Relaxed point defects in CuGaSe2 (I-42d)

Each is one defect in a periodic cell, named by the atoms that it adds and removes. Nearby atoms may have rearranged, and its site needn't be the most stable one. Unless it was free, the lattice is the bulk crystal's, which may come from another functional.

One Cu vacancy (Cu15Ga16Se32), relaxed in r2SCAN+rVV10:
63
Lattice="-11.1646 0 0 0 -11.1646 0 16.7469 16.7469 11.0487" pbc="T T T"
Ga -8.407 -8.4 0.037
Cu -5.582 -5.582 0
Cu 0 -5.582 0.003
Ga -2.758 -2.765 0.037
Se -1.328 -1.314 1.297
Se 1.328 1.314 1.297
Se -6.958 -6.978 1.378
Se -1.368 -6.992 1.381
Se -4.206 -4.187 1.378
Se 1.368 -4.172 1.381
Se -6.955 -1.399 1.381
Se -4.209 1.399 1.381
Cu -0.045 -2.739 2.714
Ga -2.772 -0.042 2.724
Ga 2.772 0.042 2.724
Cu 0.045 2.739 2.714
Ga -2.782 -5.584 2.756
Ga 2.782 -5.581 2.756
Cu -5.585 -2.794 2.76
Cu -5.579 2.794 2.76
Se 4.184 -4.166 4.147
Se -1.387 -4.149 4.133
Se -4.186 -1.424 4.142
Se 1.399 -1.415 4.124
Se -1.399 1.415 4.124
Se 4.186 1.424 4.142
Se 1.387 4.149 4.133
Se -4.184 4.166 4.147
Cu 2.781 -2.786 5.519
Ga 0 0 5.506
Ga 5.582 0 5.524
Cu -2.781 2.786 5.519
Cu 2.796 2.801 5.529
Ga 0 5.582 5.524
Ga 5.582 5.582 5.543
Cu 8.369 8.364 5.529
Se 1.416 1.399 6.901
Se 7.007 1.396 6.906
Se 4.167 4.183 6.925
Se 9.732 4.196 6.916
Se 1.433 6.969 6.916
Se 6.998 6.981 6.925
Se 4.158 9.769 6.906
Se 9.749 9.766 6.901
Ga 5.625 2.811 8.325
Ga 11.166 2.801 8.293
Cu 8.321 5.537 8.335
Cu 2.843 5.627 8.335
Ga 5.54 8.354 8.325
Ga 11.163 8.364 8.293
Cu 2.788 11.168 8.288
Cu 8.377 11.162 8.288
Se 12.575 4.214 9.667
Se 9.755 6.95 9.667
Se 6.982 9.792 9.668
Se 12.56 9.789 9.67
Se 4.183 12.538 9.668
Se 9.769 12.541 9.67
Se 6.897 4.254 9.751
Se 4.268 6.91 9.751
Cu 11.165 5.582 11.046
Ga 13.982 8.34 11.012
Ga 8.347 13.989 11.012
